Relaxed point defects in K2SiPdTe4 (I4/mcm)

Each is one defect in a periodic cell, named by the atoms that it adds and removes. Nearby atoms may have rearranged, and its site needn't be the most stable one. Unless it was free, the lattice is the bulk crystal's, which may come from another functional.

One Te vacancy (K16Pd8Si8Te31, charge +2), relaxed in r2SCAN+rVV10:
63
Lattice="-8.2926 -8.2926 0 8.2926 -8.2926 0 0 0 14.5287" pbc="T T T"
Pd 4.147 -8.283 0.008
Pd -0.014 -4.158 0.002
Te -1.387 -13.845 1.922
Te -2.801 -9.573 1.895
Te 5.409 -9.615 1.928
Te -5.436 -6.951 1.873
Te 2.82 -7.021 1.903
Te -1.309 -5.452 1.906
Te 1.302 -2.851 1.898
K 4.166 -12.417 3.641
Si -4.111 -8.242 3.609
K 0.033 -8.237 3.649
Si 0.002 -4.151 3.627
K 4.054 -4.134 3.616
K 0.02 -0.096 3.616
Si 4.149 -8.27 3.651
Si -0.433 -12.897 3.97
Te -1.343 -11.092 5.317
Te -5.412 -9.555 5.327
Te 1.346 -13.81 5.353
Te 2.865 -9.552 5.409
Te -2.819 -6.955 5.359
Te 5.462 -6.962 5.385
Te 1.301 -5.428 5.375
Te -1.294 -2.847 5.351
Pd 0.057 -12.396 7.212
Pd -4.11 -8.261 7.249
Pd 4.187 -8.254 7.299
K 0.052 -8.165 7.303
K -4.028 -4.089 7.303
Pd 0.018 -4.126 7.277
K 4.074 -4.149 7.269
K -0.005 -0.077 7.269
Te 1.338 -13.721 9.118
Te -1.276 -11.103 9.08
Te -5.418 -9.571 9.124
Te 2.88 -9.563 9.189
Te -2.814 -6.968 9.179
Te 5.501 -6.946 9.224
Te 1.328 -5.43 9.192
Te -1.288 -2.82 9.166
Si -0.016 -12.44 10.781
K -4.181 -12.358 10.876
K 4.159 -12.409 10.899
K -8.227 -8.343 10.881
Si -4.128 -8.288 10.876
K 0.014 -8.301 10.898
Si 4.18 -8.267 10.911
Si 0.012 -4.12 10.892
Te -1.301 -13.736 12.54
Te -2.836 -9.576 12.625
Te 5.464 -9.568 12.648
Te -5.437 -6.985 12.595
Te 2.862 -6.966 12.617
Te -1.302 -5.439 12.584
Te 1.296 -2.848 12.649
Te 1.16 -11.268 12.742
Pd -0.123 -12.606 14.5
Pd -4.115 -8.256 14.514
K -0.032 -8.156 14.479
K -4.017 -4.181 14.479
K 4.1 -4.107 14.517
K 0.038 -0.057 14.518

One Te vacancy (K16Pd8Si8Te31, charge -2), relaxed in r2SCAN+rVV10:
63
Lattice="-8.2926 -8.2926 0 8.2926 -8.2926 0 0 0 14.5287" pbc="T T T"
K -0.096 -16.361 0.028
K -3.927 -12.539 0.033
Pd 4.124 -8.316 0.041
Pd -0.018 -4.162 0.015
Te -2.814 -9.593 1.9
Te -5.444 -6.962 1.865
Te 2.819 -7.035 1.937
Te -1.32 -5.468 1.915
Te 1.313 -2.849 1.916
Te -1.188 -13.636 2.031
Te 5.408 -9.62 1.965
Si 0.355 -12.131 3.451
K -0.011 -16.485 3.636
K -4.061 -12.466 3.634
K 4.008 -12.424 3.631
K 0.03 -8.409 3.635
Si -4.114 -8.243 3.604
Si -0.002 -4.156 3.629
Si 4.12 -8.307 3.712
Te -1.262 -11.146 5.339
Te -5.425 -9.565 5.31
Te -2.813 -6.944 5.336
Te -1.313 -2.841 5.341
Te 1.301 -13.727 5.386
Te 2.793 -9.645 5.367
Te 5.439 -6.992 5.403
Te 1.302 -5.45 5.369
K -4.047 -12.417 7.243
Pd -4.12 -8.26 7.234
K 0.007 -16.506 7.256
K 4.07 -12.456 7.272
Pd 0.021 -12.419 7.271
K -0.014 -8.368 7.262
Pd 4.128 -8.314 7.301
Pd -0.008 -4.149 7.266
Te -5.433 -9.586 9.112
Te 1.313 -13.734 9.198
Te -1.303 -11.115 9.172
Te 2.84 -9.606 9.218
Te -2.821 -6.975 9.178
Te 5.451 -6.994 9.219
Te 1.306 -5.45 9.181
Te -1.311 -2.843 9.157
Si -0.033 -12.45 10.935
K 4.106 -12.408 10.906
Si -4.144 -8.304 10.873
K 0.022 -8.333 10.903
Si 4.151 -8.303 10.932
Si -0.002 -4.135 10.902
K 4.113 -4.12 10.878
K 0.018 -0.038 10.879
Te -1.459 -13.883 12.402
Te -2.848 -9.611 12.606
Te -5.462 -6.995 12.583
Te -1.321 -5.455 12.609
Te 1.269 -11.154 12.671
Te 5.451 -9.609 12.68
Te 2.83 -6.992 12.653
Te 1.289 -2.85 12.659
Pd -0.119 -12.579 14.421
K 4.02 -12.4 14.522
K 0.022 -8.391 14.52
Pd -4.114 -8.266 14.504

One Te vacancy (K16Pd8Si8Te31, charge +1, atomic moments summing to 0.6 μB), loosely relaxed in r2SCAN+rVV10:
63
Lattice="-8.2926 -8.2926 0 8.2926 -8.2926 0 0 0 14.5287" pbc="T T T"
Te -1.346 -13.801 1.832
Te -2.809 -9.591 1.887
Te 5.419 -9.64 1.902
Te -5.445 -6.961 1.855
Te 2.801 -7.018 1.874
Te -1.33 -5.478 1.898
Te 1.279 -2.875 1.871
Si -4.123 -8.255 3.591
Si 4.201 -8.222 3.57
Si -0.015 -4.17 3.612
K 4.035 -4.099 3.57
K 0.056 -0.11 3.566
K 4.045 -12.419 3.653
K 0.031 -8.346 3.65
Si -0.853 -13.312 4.231
Te -5.423 -9.562 5.314
Te -2.826 -6.965 5.338
Te 5.587 -6.849 5.272
Te -1.315 -2.853 5.327
Te 1.258 -13.869 5.43
Te -1.385 -11.174 5.383
Te 2.983 -9.44 5.411
Te 1.294 -5.446 5.357
Pd -4.117 -8.262 7.239
K -4.177 -12.394 7.286
Pd 0.014 -12.435 7.303
K 0.017 -8.229 7.293
Pd 4.313 -8.122 7.295
K -4.1 -4.13 7.291
Pd 0.007 -4.132 7.253
K 0.026 -0.06 7.294
Te -5.42 -9.568 9.127
Te 2.974 -9.475 9.123
Te -1.294 -2.831 9.149
Te 1.331 -13.697 9.217
Te -1.244 -11.096 9.179
Te -2.81 -6.964 9.163
Te 1.327 -5.422 9.17
Te 5.571 -6.878 9.259
K -4.169 -12.363 10.896
Si 0.021 -12.399 10.941
K 4.14 -12.366 10.89
K -8.231 -8.329 10.898
Si -4.118 -8.282 10.867
K 0.06 -8.302 10.891
Si 4.228 -8.225 10.919
Si 0.004 -4.128 10.882
Te -1.335 -13.762 12.573
Te -2.827 -9.575 12.611
Te 5.48 -9.571 12.641
Te -5.429 -6.983 12.584
Te 2.865 -6.961 12.613
Te -1.322 -5.459 12.562
Te 1.28 -2.859 12.649
Te 1.301 -11.124 12.723
Pd -0.058 -12.508 14.5
K -4.133 -12.414 14.495
K -8.267 -8.281 14.494
Pd -4.11 -8.261 14.505
Pd 4.139 -8.3 14.52
K -0.034 -8.221 14.462
K -4.08 -4.177 14.462
Pd -0.041 -4.181 14.512

One Te vacancy (K16Pd8Si8Te31, charge -1, atomic moments summing to 0.7 μB), relaxed in r2SCAN+rVV10:
63
Lattice="-8.2926 -8.2926 0 8.2926 -8.2926 0 0 0 14.5287" pbc="T T T"
K -0.056 -16.482 0.034
K -4.043 -12.497 0.035
Pd -0.084 -12.542 0.016
Pd 4.123 -8.318 0.024
Pd -0.018 -4.161 0.012
Te -2.816 -9.589 1.893
Te -5.443 -6.964 1.863
Te 2.813 -7.049 1.926
Te -1.315 -5.465 1.914
Te 1.306 -2.852 1.918
Te -1.296 -13.75 2.012
Te 5.394 -9.625 1.957
Si 0.285 -12.216 3.358
K -0.003 -16.53 3.644
K -4.102 -12.46 3.64
K 4.026 -12.42 3.635
K 0.031 -8.382 3.637
Si -4.112 -8.244 3.601
Si -0.002 -4.16 3.638
Si 4.13 -8.295 3.699
Te 1.282 -13.715 5.336
Te -1.245 -11.173 5.273
Te -5.419 -9.561 5.31
Te -2.818 -6.95 5.34
Te -1.311 -2.844 5.348
Te 2.816 -9.614 5.394
Te 5.445 -6.986 5.407
Te 1.3 -5.449 5.379
K 0.014 -16.513 7.247
K -4.058 -12.416 7.238
Pd 0.015 -12.42 7.235
K -0.027 -8.364 7.249
Pd -4.118 -8.264 7.235
K 4.08 -12.463 7.259
Pd 4.137 -8.3 7.299
Pd -0.005 -4.145 7.272
Te -5.43 -9.581 9.118
Te 1.302 -13.716 9.196
Te -1.29 -11.127 9.166
Te 2.845 -9.599 9.21
Te -2.826 -6.975 9.178
Te 5.457 -6.989 9.205
Te 1.311 -5.446 9.184
Te -1.306 -2.833 9.158
K -4.155 -12.424 10.891
Si -0.016 -12.429 10.937
K 4.113 -12.41 10.904
Si -4.142 -8.299 10.875
K 0.018 -8.329 10.903
Si 4.155 -8.296 10.925
Si -0.006 -4.135 10.896
K 0.006 -0.013 10.892
Te -1.37 -13.797 12.557
Te -2.851 -9.604 12.615
Te -5.458 -6.994 12.59
Te 2.832 -6.989 12.639
Te -1.318 -5.455 12.607
Te 1.275 -11.152 12.73
Te 5.451 -9.604 12.663
Te 1.286 -2.852 12.653
K 4.103 -12.426 14.509
Pd -4.119 -8.265 14.502
K 0.004 -8.316 14.499

One Pd vacancy (K16Pd7Si8Te32, charge -2), relaxed in r2SCAN+rVV10:
63
Lattice="-8.2926 -8.2926 0 8.2926 -8.2926 0 0 0 14.5287" pbc="T T T"
K -0.108 -16.396 0.004
K -3.958 -12.549 0.007
Pd -4.148 -8.292 0.002
Pd -0.003 -4.148 0.002
Te -2.844 -9.593 1.924
Te 5.45 -9.601 1.918
Te -5.451 -6.988 1.893
Te 2.837 -6.994 1.893
Te -1.31 -5.462 1.881
Te 1.309 -2.847 1.911
Te -1.445 -13.887 2.115
Te 1.414 -11.027 2.08
Si -0.003 -12.453 3.521
K 4.128 -12.435 3.641
Si -4.151 -8.278 3.632
K 0.013 -8.298 3.641
Si 4.14 -8.288 3.65
K 8.285 -8.286 3.645
Si -0.003 -4.167 3.619
K 4.141 -4.167 3.649
Te 1.286 -13.728 5.348
Te -1.294 -11.153 5.322
Te -5.457 -9.593 5.349
Te -1.307 -2.854 5.343
Te 2.841 -9.593 5.374
Te -2.85 -6.986 5.373
Te 5.446 -6.991 5.371
Te 1.295 -5.455 5.374
K -0.011 -16.508 7.264
K -4.07 -12.45 7.265
Pd -0.002 -12.44 7.261
K 4.069 -12.429 7.262
K 0.009 -8.369 7.264
Pd -4.149 -8.294 7.266
Pd 4.144 -8.293 7.262
Pd -0.002 -4.148 7.266
Te 1.292 -13.726 9.201
Te -1.288 -11.152 9.177
Te -5.448 -9.601 9.159
Te 2.845 -9.595 9.156
Te -2.839 -6.993 9.181
Te 5.447 -6.995 9.152
Te 1.308 -5.444 9.186
Te -1.3 -2.837 9.155
K -4.13 -12.443 10.888
K 4.148 -12.42 10.879
Si -4.144 -8.308 10.898
K 0.005 -8.303 10.883
Si 4.15 -8.298 10.879
K 8.279 -8.288 10.887
Si 0.001 -4.128 10.906
Si 0.002 -12.427 11.003
Te -1.417 -13.852 12.444
Te 1.442 -10.994 12.412
Te -2.846 -9.597 12.64
Te 5.453 -9.594 12.634
Te -5.451 -6.993 12.606
Te 2.838 -6.984 12.609
Te -1.31 -5.446 12.616
Te 1.304 -2.836 12.647
K 3.958 -12.331 14.52
K 0.105 -8.481 14.523
Pd 4.144 -8.294 14.527

One Pd vacancy (K16Pd7Si8Te32, charge -1, atomic moments summing to 0.6 μB), relaxed in r2SCAN+rVV10:
63
Lattice="-8.2926 -8.2926 0 8.2926 -8.2926 0 0 0 14.5287" pbc="T T T"
K 4.014 -12.375 0.007
K 0.063 -8.423 0.009
Pd -4.149 -8.294 0.001
Pd 4.143 -8.293 -0.001
Pd -0.002 -4.147 0
Te -2.841 -9.59 1.921
Te 5.46 -9.588 1.916
Te -5.446 -6.986 1.892
Te 2.851 -6.98 1.891
Te -1.303 -5.457 1.882
Te 1.309 -2.844 1.913
Te -1.34 -13.78 1.986
Te 1.419 -11.024 2.112
K -0.006 -16.56 3.634
Si 0.003 -12.447 3.589
Si -4.148 -8.278 3.634
Si 4.158 -8.269 3.635
Si 0 -4.161 3.623
K 4.161 -4.161 3.636
K -0.019 -8.264 3.652
K -4.129 -4.173 3.652
Te -1.306 -11.139 5.346
Te -5.458 -9.592 5.345
Te 2.841 -9.59 5.325
Te -1.305 -2.847 5.344
Te 1.297 -13.742 5.372
Te -2.853 -6.984 5.379
Te 5.445 -6.99 5.383
Te 1.3 -5.451 5.373
K -0.007 -16.532 7.26
K -4.097 -12.447 7.263
Pd -0.002 -12.44 7.264
K 4.095 -12.432 7.264
Pd -4.15 -8.294 7.265
K 0.004 -8.346 7.268
Pd 4.144 -8.293 7.264
Pd -0.002 -4.148 7.264
Te 2.843 -9.597 9.145
Te 1.303 -13.739 9.181
Te -1.299 -11.137 9.158
Te -5.445 -9.605 9.151
Te -2.837 -6.995 9.182
Te 5.449 -6.998 9.201
Te 1.304 -5.448 9.183
Te -1.304 -2.843 9.154
K -4.166 -12.413 10.876
Si -0.004 -12.432 10.939
K 4.129 -12.425 10.893
Si -4.148 -8.308 10.893
K 0.003 -8.32 10.894
Si 4.132 -8.318 10.891
Si -0.003 -4.134 10.903
K 0.017 -0.031 10.876
Te -1.422 -13.856 12.414
Te 1.338 -11.098 12.543
Te -2.85 -9.597 12.636
Te 5.439 -9.605 12.637
Te -5.453 -6.996 12.608
Te 2.829 -6.999 12.61
Te -1.311 -5.45 12.615
Te 1.3 -2.839 12.644
K -0.065 -16.455 14.519
K -4.015 -12.505 14.521

One Si vacancy (K16Pd8Si7Te32, charge -4), relaxed in r2SCAN+rVV10:
63
Lattice="-8.2926 -8.2926 0 8.2926 -8.2926 0 0 0 14.5287" pbc="T T T"
K 4.064 -12.335 0.042
K 0.09 -8.366 0.035
K 8.244 -8.249 0.002
Pd 0.006 -4.14 0.009
Pd 4.177 -8.262 0.082
Te -1.498 -13.913 1.594
Te 1.356 -11.07 1.725
Te -2.822 -9.605 1.847
Te -5.438 -6.984 1.804
Te -1.304 -5.458 1.906
Te 1.316 -2.836 1.938
Te 5.458 -9.586 2.025
Te 2.841 -6.975 2.001
Si -4.137 -8.277 3.541
K 0 -16.197 3.631
K -3.834 -12.452 3.628
K 3.831 -12.452 3.634
K -0.001 -8.566 3.635
Si -0.002 -4.157 3.631
Si 4.137 -8.277 3.723
Te -5.457 -9.589 5.237
Te -2.837 -6.979 5.263
Te -1.317 -2.838 5.328
Te 2.822 -9.604 5.418
Te 1.302 -5.454 5.357
Te -1.354 -11.076 5.535
Te 5.438 -6.982 5.458
Te 1.503 -13.92 5.675
K -4.063 -12.333 7.221
K -0.09 -8.371 7.226
Pd -4.179 -8.26 7.181
Pd 0.046 -12.458 7.311
K -8.246 -8.253 7.262
Pd 4.133 -8.301 7.333
K -4.174 -4.186 7.277
Pd -0.006 -4.141 7.257
Te -1.306 -11.108 9.141
Te -5.464 -9.601 9.1
Te -2.837 -6.985 9.121
Te 1.342 -13.748 9.231
Te 2.834 -9.607 9.241
Te 5.456 -6.99 9.242
Te 1.309 -5.45 9.181
Te -1.308 -2.827 9.166
Si -4.151 -8.303 10.834
K 0.001 -16.565 10.896
K -4.114 -12.418 10.87
Si 0 -12.399 10.897
K 4.116 -12.417 10.922
K 0.001 -8.324 10.895
Si 0 -4.131 10.894
Si 4.153 -8.303 10.962
Te -1.341 -13.747 12.564
Te 1.308 -11.106 12.649
Te -2.83 -9.608 12.551
Te -5.456 -6.99 12.552
Te -1.306 -5.449 12.611
Te 1.307 -2.83 12.625
Te 5.467 -9.602 12.693
Te 2.836 -6.983 12.671
Pd -0.044 -12.453 14.482
Pd -4.131 -8.303 14.459
K 4.176 -4.186 14.516

One Si vacancy (K16Pd8Si7Te32, charge -3, atomic moments summing to 0.6 μB), relaxed in r2SCAN+rVV10:
63
Lattice="-8.2926 -8.2926 0 8.2926 -8.2926 0 0 0 14.5287" pbc="T T T"
Pd -0.136 -12.477 0.015
Pd 0.018 -4.106 0.011
K 3.871 -12.253 0.134
K 0.105 -8.448 0.075
Pd 4.192 -8.234 0.09
Te -1.655 -14.05 1.482
Te -2.813 -9.569 1.837
Te -5.43 -6.978 1.806
Te -1.316 -5.399 1.89
Te 1.323 -2.795 1.939
Te 5.416 -9.614 2.033
Te 2.809 -6.99 1.983
Te 0.984 -11.288 2.08
Si -4.123 -8.262 3.545
K 0 -16.162 3.631
K -3.867 -12.453 3.566
K 0.001 -8.346 3.632
Si 0 -4.118 3.627
K 3.868 -12.453 3.697
Si 4.124 -8.263 3.72
Te -0.984 -11.288 5.182
Te -5.415 -9.616 5.23
Te -2.808 -6.988 5.282
Te -1.316 -2.804 5.326
Te 2.813 -9.569 5.427
Te 1.31 -5.389 5.374
Te 5.432 -6.978 5.458
Te 1.655 -14.05 5.782
K -3.87 -12.253 7.13
Pd 0.133 -12.479 7.248
K -0.104 -8.447 7.189
Pd -4.192 -8.234 7.172
Pd 4.138 -8.294 7.345
K -4.103 -4.124 7.319
Pd -0.015 -4.103 7.266
K 0.021 -0.021 7.289
Te -1.247 -11.11 9.115
Te -5.447 -9.595 9.082
Te -2.836 -6.982 9.122
Te 1.366 -13.742 9.226
Te 5.464 -6.984 9.244
Te 1.308 -5.439 9.156
Te -1.318 -2.822 9.187
Te 2.836 -9.603 9.25
K -4.117 -12.41 10.828
Si -4.152 -8.297 10.83
K 0.001 -16.558 10.896
Si 0 -12.43 10.896
K 0.001 -8.297 10.896
Si 0 -4.147 10.891
K 4.119 -12.41 10.965
Si 4.153 -8.297 10.964
Te -2.834 -9.605 12.542
Te -5.464 -6.983 12.548
Te -1.366 -13.744 12.566
Te -1.299 -5.431 12.637
Te 1.31 -2.831 12.606
Te 1.247 -11.11 12.678
Te 5.449 -9.597 12.711
Te 2.836 -6.981 12.669
Pd -4.138 -8.295 14.447
K 4.105 -4.125 14.474
K -0.021 -0.021 14.505

One interstitial Te atom (K16Pd8Si8Te33, charge -2), relaxed in r2SCAN+rVV10:
65
Lattice="-8.2926 -8.2926 0 8.2926 -8.2926 0 0 0 14.5287" pbc="T T T"
Pd -0.048 -12.426 0.001
K -0.253 -8.495 0.009
Pd -4.068 -8.419 0.027
Pd 4.241 -8.383 -0.001
Te -2.878 -6.299 1.309
Te -0.296 -5.428 1.725
Te -1.329 -13.796 1.868
Te 5.519 -9.746 1.921
Te 2.927 -7.154 1.941
Te 1.236 -11.15 1.964
Te -2.926 -9.875 2.032
Te 1.541 -2.597 2.013
Te -5.83 -7.102 2.128
Si -4.281 -8.428 3.619
K -0.1 -8.335 3.645
K -4.23 -4.253 3.617
Si -0.06 -12.516 3.659
Si 4.214 -8.44 3.66
K 8.126 -8.351 3.74
K 4.157 -4.319 3.687
Si 0.298 -4.015 3.737
Te -2.945 -7.065 5.295
Te -1.339 -2.938 5.303
Te 1.246 -13.818 5.36
Te -1.357 -11.179 5.363
Te -5.524 -9.692 5.441
Te 2.807 -9.688 5.356
Te 5.432 -7.088 5.423
Te 1.388 -5.513 5.433
K -4.136 -12.44 7.305
Pd -0.048 -12.447 7.286
Pd 4.085 -8.362 7.289
Pd -4.184 -8.32 7.271
K -0.076 -8.312 7.28
K -4.201 -4.213 7.252
Pd -0.021 -4.169 7.269
K 0.003 -0.019 7.299
Te -1.336 -2.79 9.127
Te 1.289 -13.717 9.202
Te -1.388 -11.068 9.212
Te -5.48 -9.597 9.175
Te 2.767 -9.623 9.209
Te -2.879 -6.993 9.163
Te 5.402 -7.015 9.165
Te 1.302 -5.419 9.201
K 0.005 -16.478 10.863
Si -0.069 -12.402 10.867
Si -4.155 -8.314 10.921
Si 4.109 -8.308 10.91
K -0.066 -8.155 10.939
K -4.124 -4.189 10.907
K 4.138 -4.211 10.878
Si 0.06 -3.979 10.872
Te 1.497 -2.566 12.411
Te -2.795 -9.728 12.481
Te 5.519 -9.627 12.519
Te -1.338 -13.735 12.611
Te 1.194 -11.067 12.596
Te -5.393 -6.996 12.673
Te 2.831 -7.041 12.679
Te -1.163 -5.173 12.722
K 3.867 -12.082 14.382
Pd 0.392 -3.806 14.447
K 4.093 -4.154 14.507
K -0.021 -0.023 14.48

One interstitial Te atom (K16Pd8Si8Te33, charge -1, atomic moments summing to 0.7 μB), loosely relaxed in r2SCAN+rVV10:
65
Lattice="-8.2926 -8.2926 0 8.2926 -8.2926 0 0 0 14.5287" pbc="T T T"
K -0.243 -8.473 0.011
Pd -4.175 -8.394 0.042
Pd 4.246 -8.396 0.006
Te -2.833 -6.246 1.388
Te -0.243 -5.44 1.742
Te -1.317 -13.81 1.861
Te 1.236 -11.159 1.947
Te 5.527 -9.748 1.932
Te 2.941 -7.167 1.931
Te -2.92 -9.885 2.003
Te -5.736 -7.201 2.001
Te 1.536 -2.599 2.022
Si -0.059 -12.515 3.643
K 4.025 -12.531 3.635
Si -4.255 -8.468 3.63
K -0.095 -8.342 3.641
Si 4.221 -8.44 3.667
K 8.164 -8.324 3.73
K 4.16 -4.332 3.679
Si 0.3 -4.012 3.746
Te -1.363 -11.182 5.343
Te -2.952 -7.078 5.292
Te -1.344 -2.937 5.298
Te 1.242 -13.804 5.371
Te -5.515 -9.702 5.444
Te 2.817 -9.677 5.369
Te 5.435 -7.091 5.43
Te 1.382 -5.504 5.448
Pd -0.052 -12.447 7.274
Pd 4.088 -8.357 7.3
Pd -4.187 -8.324 7.275
K -0.068 -8.301 7.278
K -4.18 -4.201 7.259
Pd -0.024 -4.166 7.271
K 4.151 -4.157 7.304
K -0.003 -0.03 7.293
Te -1.337 -2.802 9.125
Te 1.29 -13.718 9.195
Te -1.366 -11.085 9.178
Te -5.485 -9.6 9.182
Te 2.767 -9.62 9.208
Te -2.881 -6.992 9.164
Te 5.396 -7.003 9.171
Te 1.297 -5.413 9.201
K -0.018 -16.486 10.847
Si -0.064 -12.408 10.866
Si -4.177 -8.293 10.911
Si 4.111 -8.311 10.906
K -0.077 -8.165 10.941
K -4.115 -4.176 10.904
K 4.145 -4.182 10.882
Si 0.066 -3.976 10.874
Te 1.489 -2.559 12.422
Te 5.51 -9.623 12.534
Te -1.346 -13.73 12.601
Te 1.184 -11.074 12.601
Te -2.857 -9.654 12.565
Te -5.43 -6.961 12.647
Te 2.834 -7.059 12.683
Te -1.145 -5.169 12.731
K 3.883 -12.099 14.379
Pd -0.053 -12.431 14.523
K 8.23 -8.322 14.471
K 4.076 -4.183 14.505
Pd 0.393 -3.808 14.455

One interstitial K atom (K17Pd8Si8Te32, charge +1), relaxed in r2SCAN+rVV10:
65
Lattice="-8.2926 -8.2926 0 8.2926 -8.2926 0 0 0 14.5287" pbc="T T T"
Pd -0.018 -12.459 0.021
K 3.963 -12.101 0.036
Pd -4.655 -8.803 0.009
K 0.332 -8.48 0.033
Pd 4.161 -8.281 0.022
K 8.164 -8.315 0.033
K -2.704 -6.84 0.021
K 4.124 -4.284 0.03
Pd 0.14 -4.015 0.041
Te -1.316 -13.766 1.911
Te -2.926 -9.708 1.923
Te -5.573 -7.08 1.887
Te 2.851 -6.998 1.934
Te 1.268 -11.179 1.98
Te 5.448 -9.59 1.96
Te -1.095 -5.256 2.029
Te 1.422 -2.737 1.987
Si -4.222 -8.349 3.63
Si -0.038 -12.495 3.682
K -0.034 -8.269 3.66
Si 4.136 -8.294 3.68
K 8.243 -8.264 3.695
K -4.129 -4.192 3.657
K 4.167 -4.213 3.692
Si 0.159 -4.009 3.775
Te -2.908 -7.045 5.347
Te 1.299 -13.759 5.401
Te -1.325 -11.15 5.372
Te -5.496 -9.639 5.374
Te 2.818 -9.617 5.367
Te 5.431 -7.006 5.415
Te 1.355 -5.445 5.447
Te -1.295 -2.801 5.417
K -0.004 -16.544 7.29
K -4.107 -12.448 7.288
Pd -0.002 -12.444 7.286
Pd -4.184 -8.332 7.276
K -0.023 -8.291 7.293
Pd 4.123 -8.321 7.29
K -4.143 -4.166 7.294
Pd 0.037 -4.115 7.304
Te -5.491 -9.651 9.15
Te 1.306 -13.753 9.203
Te -1.308 -11.138 9.174
Te 2.825 -9.621 9.185
Te -2.88 -7.042 9.212
Te 5.442 -7.008 9.188
Te 1.361 -5.43 9.192
Te -1.276 -2.788 9.162
Si 0.173 -3.963 10.841
Si -0.035 -12.464 10.894
Si -4.207 -8.367 10.897
K -0.032 -8.278 10.918
Si 4.135 -8.313 10.896
K 8.25 -8.284 10.887
K -4.118 -4.174 10.914
K 4.171 -4.181 10.89
Te -1.326 -13.76 12.633
Te 1.266 -11.171 12.622
Te 5.44 -9.593 12.639
Te -5.556 -7.084 12.622
Te 2.842 -7 12.618
Te -1.097 -5.233 12.552
Te -2.937 -9.697 12.652
Te 1.427 -2.714 12.672

One interstitial Pd atom (K16Pd9Si8Te32, charge +2), relaxed in r2SCAN+rVV10:
65
Lattice="-8.2926 -8.2926 0 8.2926 -8.2926 0 0 0 14.5287" pbc="T T T"
Te -5.45 -7.046 1.837
Te -1.069 -5.177 1.844
Te -1.279 -13.695 1.866
Te 1.355 -11.126 1.904
Te -2.835 -9.674 1.867
Te 5.493 -9.617 1.905
Pd -2.779 -6.995 1.927
Te 2.862 -7.03 1.861
Te 1.455 -2.705 1.918
K -0.028 -16.532 3.648
Si 0.034 -12.427 3.62
Si -4.154 -8.349 3.645
K 0.052 -8.293 3.647
Si 4.134 -8.337 3.619
K -4.144 -4.161 3.648
K 4.178 -4.225 3.646
Si 0.161 -3.966 3.713
Te -1.3 -11.15 5.331
Te -5.488 -9.659 5.333
Te 2.826 -9.642 5.334
Te 1.304 -13.742 5.358
Te -2.868 -7.05 5.369
Te 5.413 -7.041 5.363
Te 1.309 -5.431 5.383
Te -1.309 -2.794 5.361
Pd -4.157 -8.361 7.241
K 0.013 -16.547 7.269
K -4.103 -12.466 7.267
Pd 0.018 -12.431 7.257
K 0.02 -8.34 7.281
Pd 4.13 -8.345 7.253
K -4.138 -4.176 7.283
Pd 0.01 -4.112 7.266
Te -5.478 -9.655 9.114
Te 2.836 -9.643 9.149
Te -2.844 -7.048 9.146
Te 5.45 -7.034 9.147
Te 1.325 -13.746 9.162
Te -1.297 -11.144 9.15
Te 1.3 -5.454 9.157
Te -1.307 -2.837 9.155
Si -4.162 -8.363 10.828
K 4.174 -4.207 10.843
Si 0.026 -12.429 10.87
K -0.004 -8.288 10.893
Si 4.152 -8.343 10.863
K 8.271 -8.275 10.855
K -4.106 -4.192 10.884
Si 0.036 -4.112 10.866
Te 1.401 -2.775 12.527
Te -1.273 -13.718 12.601
Te 1.335 -11.142 12.601
Te -2.864 -9.653 12.573
Te 5.455 -9.63 12.604
Te -5.446 -7.058 12.566
Te 2.856 -7.048 12.595
Te -1.206 -5.37 12.663
K 8.219 -8.3 14.449
Pd 0.041 -12.421 14.514
K 4.107 -12.432 14.467
Pd -4.283 -8.497 14.46
K 0.023 -8.358 14.463
Pd 4.14 -8.371 14.51
K 4.122 -4.249 14.453
Pd 0.146 -3.967 14.483

One interstitial Pd atom (K16Pd9Si8Te32, charge +1, atomic moments summing to 0.7 μB), relaxed in r2SCAN+rVV10:
65
Lattice="-8.2926 -8.2926 0 8.2926 -8.2926 0 0 0 14.5287" pbc="T T T"
Te -5.496 -7.036 1.837
Te -1.058 -5.199 1.834
Te -1.267 -13.721 1.862
Te 1.334 -11.138 1.906
Te -2.841 -9.691 1.868
Te 5.472 -9.618 1.902
Pd -2.804 -6.999 1.921
Te 2.853 -7.022 1.868
Te 1.452 -2.716 1.928
K -0.032 -16.542 3.646
Si 0.024 -12.445 3.624
Si -4.142 -8.317 3.624
K 0.029 -8.281 3.638
Si 4.147 -8.313 3.62
K -4.134 -4.163 3.64
K 4.188 -4.221 3.639
Si 0.16 -3.998 3.71
Te -1.297 -11.14 5.328
Te -5.47 -9.638 5.326
Te 2.832 -9.628 5.323
Te 1.318 -13.75 5.355
Te -2.862 -7.04 5.383
Te 5.427 -7.024 5.373
Te 1.342 -5.437 5.386
Te -1.292 -2.804 5.363
Pd 0.011 -12.444 7.243
K 0.016 -16.558 7.262
K -4.104 -12.457 7.26
Pd -4.167 -8.346 7.251
K 0.015 -8.334 7.266
Pd 4.13 -8.342 7.253
K -4.142 -4.177 7.269
Pd 0.015 -4.136 7.266
Te -1.286 -11.145 9.144
Te -5.478 -9.66 9.125
Te 2.836 -9.646 9.149
Te -1.302 -2.846 9.149
Te 1.315 -13.743 9.165
Te -2.847 -7.044 9.157
Te 5.445 -7.031 9.15
Te 1.308 -5.464 9.166
Si -4.163 -8.365 10.843
K 4.179 -4.201 10.846
Si 0.015 -12.433 10.88
K -0.009 -8.292 10.894
Si 4.148 -8.344 10.867
K 8.268 -8.281 10.852
K -4.109 -4.187 10.888
Si 0.042 -4.109 10.869
Te 1.408 -2.761 12.519
Te -1.287 -13.739 12.601
Te 1.331 -11.132 12.599
Te -2.861 -9.653 12.587
Te 5.45 -9.631 12.609
Te -5.454 -7.047 12.566
Te 2.847 -7.037 12.588
Te -1.204 -5.371 12.663
Pd 0.035 -12.427 14.499
K 4.114 -12.443 14.48
Pd -4.275 -8.471 14.464
K 0.015 -8.347 14.479
Pd 4.144 -8.341 14.507
K 8.228 -8.308 14.462
K 4.133 -4.244 14.462
Pd 0.17 -3.982 14.476
